Relaxed point defects in Cs2HfI6 (Fm-3m)

Each is one defect in a periodic cell, named by the atoms that it adds and removes. Nearby atoms may have rearranged, and its site needn't be the most stable one. Unless it was free, the lattice is the bulk crystal's, which may come from another functional.

Te in place of one I atom (Cs12Hf6I35Te, charge -1), relaxed in r2SCAN+rVV10:
54
Lattice="11.5796 -5.7898 5.7898 11.5796 5.7898 -5.7898 5.7898 11.5796 5.7898" pbc="T T T"
Cs 8.691 2.95 -2.951
Cs 14.434 2.961 -2.962
Cs 14.425 8.624 -2.962
I 11.532 5.793 -2.919
Hf 0.242 0.001 -0.002
I 8.74 -0.004 0.004
Hf 11.578 0 -0.001
I 14.416 0.007 -0.008
I 20.34 0.01 -0.011
I 11.572 2.841 0.001
I 5.818 2.954 -0.005
I 17.347 2.952 0.001
Hf 5.789 5.787 0.003
I 8.627 5.806 0.028
I 14.529 5.804 0.001
Hf 17.37 5.787 -0.008
I 20.209 5.812 0.019
I 17.354 8.634 -0.007
I 11.559 8.739 0.006
Hf 11.579 11.579 0.001
I 14.416 11.558 -0.017
I 17.322 14.498 -0.003
I 11.583 -0.003 2.839
Cs 20.283 2.838 2.847
I 5.766 5.781 2.843
I 17.378 5.79 2.841
I 11.607 11.586 2.834
I 23.136 11.583 2.836
Cs 8.681 2.9 2.891
Cs 14.471 2.885 2.894
I 11.565 5.792 2.944
I 23.168 5.802 2.949
Cs 14.471 8.689 2.886
Cs 20.262 8.687 2.904
I 17.363 11.576 2.948
Cs 14.439 -2.961 2.96
I 5.822 -0.002 2.955
I 17.349 -0.003 2.951
Cs 8.634 8.753 2.955
I 11.536 -2.915 5.794
I 14.528 0.013 5.801
I 17.378 2.84 5.779
I 11.588 2.949 5.791
I 8.74 5.784 5.777
Hf 11.581 5.798 5.79
I 14.42 5.767 5.767
I 20.318 5.781 5.78
I 11.616 8.625 5.783
I 23.136 8.63 5.79
I 17.37 8.739 5.79
Te 8.679 11.578 5.789
Cs 14.493 2.946 8.74
I 17.326 5.791 8.703
Cs 14.49 8.628 8.74

Te in place of one I atom (Cs12Hf6I35Te, charge +1), loosely relaxed in r2SCAN+rVV10:
54
Lattice="11.5796 -5.7898 5.7898 11.5796 5.7898 -5.7898 5.7898 11.5796 5.7898" pbc="T T T"
Hf 11.661 5.819 -5.395
Cs 14.417 8.95 -2.9
I 11.611 5.833 -2.696
I 20.001 5.784 -0.408
I 17.26 8.613 -0.174
I 17.269 2.965 -0.147
Hf 17.176 5.795 -0.102
I 11.552 2.748 -0.034
I 5.808 3.065 -0.032
I 8.7 5.792 -0.017
I 11.566 8.809 -0.005
I 14.397 11.623 0.023
Te 2.976 0.008 0.143
I 8.678 -0.037 0.061
I 14.397 5.779 0.074
I 17.346 14.57 0.15
I 5.231 -0.002 2.685
I 17.39 5.808 2.712
Cs 8.674 2.927 2.804
Cs 20.259 3.027 2.836
I 5.829 5.862 2.835
Cs 20.221 8.654 2.837
I 23.162 11.49 2.848
Cs 14.7 -2.543 2.858
I 11.597 -0.024 2.856
I 17.514 0.189 2.92
Cs 14.498 2.878 2.87
I 23.106 5.862 2.946
Cs 8.905 8.354 2.873
Cs 14.431 8.652 2.923
I 11.502 11.589 2.855
Cs 20.193 14.222 2.891
Cs 14.438 14.423 2.931
I 11.654 5.654 2.962
I 17.282 11.402 2.974
I 26.305 11.608 5.475
I 14.605 0.129 5.74
I 20.307 5.905 5.745
I 20.169 11.528 5.739
Hf 17.446 0.113 5.781
I 11.546 2.848 5.789
I 8.743 5.691 5.784
Hf 11.6 5.668 5.811
Hf 23.133 5.869 5.811
I 11.594 8.514 5.757
I 23.218 8.706 5.828
Hf 17.316 11.484 5.82
I 11.583 -2.933 5.891
I 17.497 2.953 5.882
I 14.456 5.672 5.853
I 17.328 8.642 5.915
Cs 14.378 8.684 8.576
Cs 14.471 2.818 8.688
I 18.723 5.789 9.332

Te in place of one I atom (Cs12Hf6I35Te, charge +3), loosely relaxed in r2SCAN+rVV10:
54
Lattice="11.5796 -5.7898 5.7898 11.5796 5.7898 -5.7898 5.7898 11.5796 5.7898" pbc="T T T"
I 11.722 5.804 -3.053
Cs 14.466 8.777 -2.77
I 20.053 5.747 -0.069
Hf 11.663 0.007 -0.009
I 14.488 0.004 -0.001
I 20.086 0.012 -0.012
Hf 22.762 0.003 -0.004
I 5.839 2.919 -0.035
I 11.605 2.855 -0.003
I 17.288 2.999 -0.003
I 8.547 5.739 -0.032
I 14.476 5.813 -0.025
I 17.32 8.588 -0.005
I 11.531 8.746 0.033
I 17.52 14.632 -0.013
Te 5.047 -0.007 0.077
I 14.34 11.617 0.056
Hf 17.243 5.793 0.299
I 5.863 0.026 2.839
I 11.593 0.002 2.843
Cs 8.739 2.895 2.829
I 5.746 5.762 2.84
Cs 8.679 8.562 2.803
I 23.081 11.602 2.797
Cs 14.382 2.856 2.857
Cs 20.25 2.885 2.943
I 23.099 5.739 2.866
Cs 20.183 8.723 2.937
Cs 14.491 8.766 2.906
I 11.569 11.645 2.863
I 17.403 11.567 2.934
Cs 14.562 14.417 2.932
I 17.311 0.043 2.99
I 11.55 5.797 2.994
I 17.268 5.792 3.008
Cs 20.228 14.374 2.985
Hf 23.078 5.782 5.63
I 23.105 8.606 5.736
I 11.528 8.739 5.722
I 11.742 -3.054 5.786
I 14.499 -0.033 5.802
Hf 17.288 0.184 5.81
I 11.506 2.788 5.802
I 17.305 2.936 5.84
Hf 11.463 5.504 5.796
I 8.686 5.772 5.763
I 20.281 5.775 5.792
I 14.271 5.861 5.841
I 17.393 8.737 5.789
I 14.647 11.584 5.76
Cs 14.559 8.74 8.597
Cs 20.272 8.801 8.563
Cs 14.452 2.846 8.702
I 17.539 5.79 8.845

Te in place of one I atom (Cs12Hf6I35Te, atomic moments summing to 0.6 μB), loosely relaxed in r2SCAN+rVV10:
54
Lattice="11.5796 -5.7898 5.7898 11.5796 5.7898 -5.7898 5.7898 11.5796 5.7898" pbc="T T T"
Cs 8.647 2.914 -2.895
I 11.482 5.731 -2.932
Cs 14.456 2.941 -2.806
Cs 14.504 8.666 -2.778
I 8.719 -0.005 0.004
Hf 11.564 -0.002 0.007
I 14.405 0.005 -0.005
Te 2.843 0.072 -0.005
I 20.33 0.054 0.001
I 5.698 2.945 0.02
I 17.356 2.927 0.03
I 8.579 5.744 0.032
I 20.238 5.718 0.016
I 14.539 5.793 0.026
Hf 17.39 5.763 0.017
I 17.397 8.609 0.023
I 11.595 8.747 -0.01
I 14.434 11.625 0.006
I 17.574 14.506 -0.025
I 11.553 2.839 0.057
I 11.567 -0.044 2.849
I 5.74 5.796 2.841
Cs 8.659 8.709 2.795
I 11.578 11.595 2.824
I 23.124 11.614 2.821
I 17.325 -0.03 2.946
Cs 20.266 2.842 2.899
Cs 8.673 2.879 2.893
Cs 14.456 2.91 2.908
I 11.533 5.833 2.929
I 17.386 5.782 2.853
I 23.163 5.775 2.936
Cs 14.463 8.715 2.885
Cs 20.267 8.683 2.885
I 5.812 -0.016 2.968
I 17.36 11.61 2.954
I 14.365 5.883 5.748
I 23.159 8.648 5.742
I 11.893 -3.012 5.809
Hf 17.312 -0.005 5.79
I 14.493 0.074 5.786
I 17.369 2.846 5.762
I 11.583 2.981 5.776
I 8.701 5.739 5.768
Hf 11.522 5.827 5.768
I 20.323 5.792 5.765
Hf 23.166 5.803 5.775
I 11.414 8.682 5.772
I 17.362 8.738 5.757
Hf 5.845 11.51 5.786
Cs 20.274 8.662 8.568
Cs 14.459 2.943 8.674
I 17.269 5.754 8.714
Cs 14.456 8.667 8.679

Te in place of one I atom (Cs12Hf6I35Te, charge +2, atomic moments summing to 0.6 μB), relaxed in r2SCAN+rVV10:
54
Lattice="11.5796 -5.7898 5.7898 11.5796 5.7898 -5.7898 5.7898 11.5796 5.7898" pbc="T T T"
Hf 11.721 5.784 -5.385
I 11.631 5.793 -2.69
Cs 14.445 9.016 -2.745
I 19.957 5.753 -0.445
I 17.254 2.965 -0.125
I 8.634 5.698 -0.062
I 17.28 8.584 -0.136
I 8.652 -0.04 0.045
I 11.533 2.745 -0.019
I 5.674 3.038 -0.044
I 11.594 8.824 -0.026
I 14.413 11.696 0
I 14.391 5.783 0.079
Hf 17.165 5.782 0.053
I 17.607 14.57 0.158
Te 3.232 -0.006 0.258
I 5.194 0.015 2.639
Cs 8.882 8.279 2.723
Cs 14.69 -2.504 2.756
Cs 8.666 2.924 2.801
I 17.403 5.794 2.8
I 5.804 5.86 2.82
I 23.16 11.527 2.825
I 11.517 11.62 2.828
I 11.55 -0.068 2.862
I 17.475 0.195 2.912
Cs 14.435 2.868 2.869
Cs 20.291 2.994 2.877
I 11.607 5.677 2.939
I 23.103 5.87 2.927
Cs 14.387 8.702 2.912
Cs 20.229 8.683 2.866
Cs 14.434 14.398 2.932
I 17.266 11.415 2.975
Cs 20.193 14.17 3.02
I 26.419 11.621 5.481
I 14.554 0.132 5.722
I 11.439 8.553 5.736
Hf 17.377 0.121 5.763
I 11.52 2.856 5.771
I 8.691 5.678 5.786
Hf 11.525 5.663 5.78
I 14.38 5.762 5.81
I 20.307 5.909 5.758
Hf 23.137 5.896 5.79
I 23.228 8.728 5.783
Hf 17.29 11.48 5.823
I 20.147 11.525 5.756
I 11.877 -3.002 5.919
I 17.468 2.953 5.864
I 17.314 8.644 5.894
Cs 14.332 8.675 8.513
Cs 14.429 2.84 8.62
I 18.912 5.789 9.403
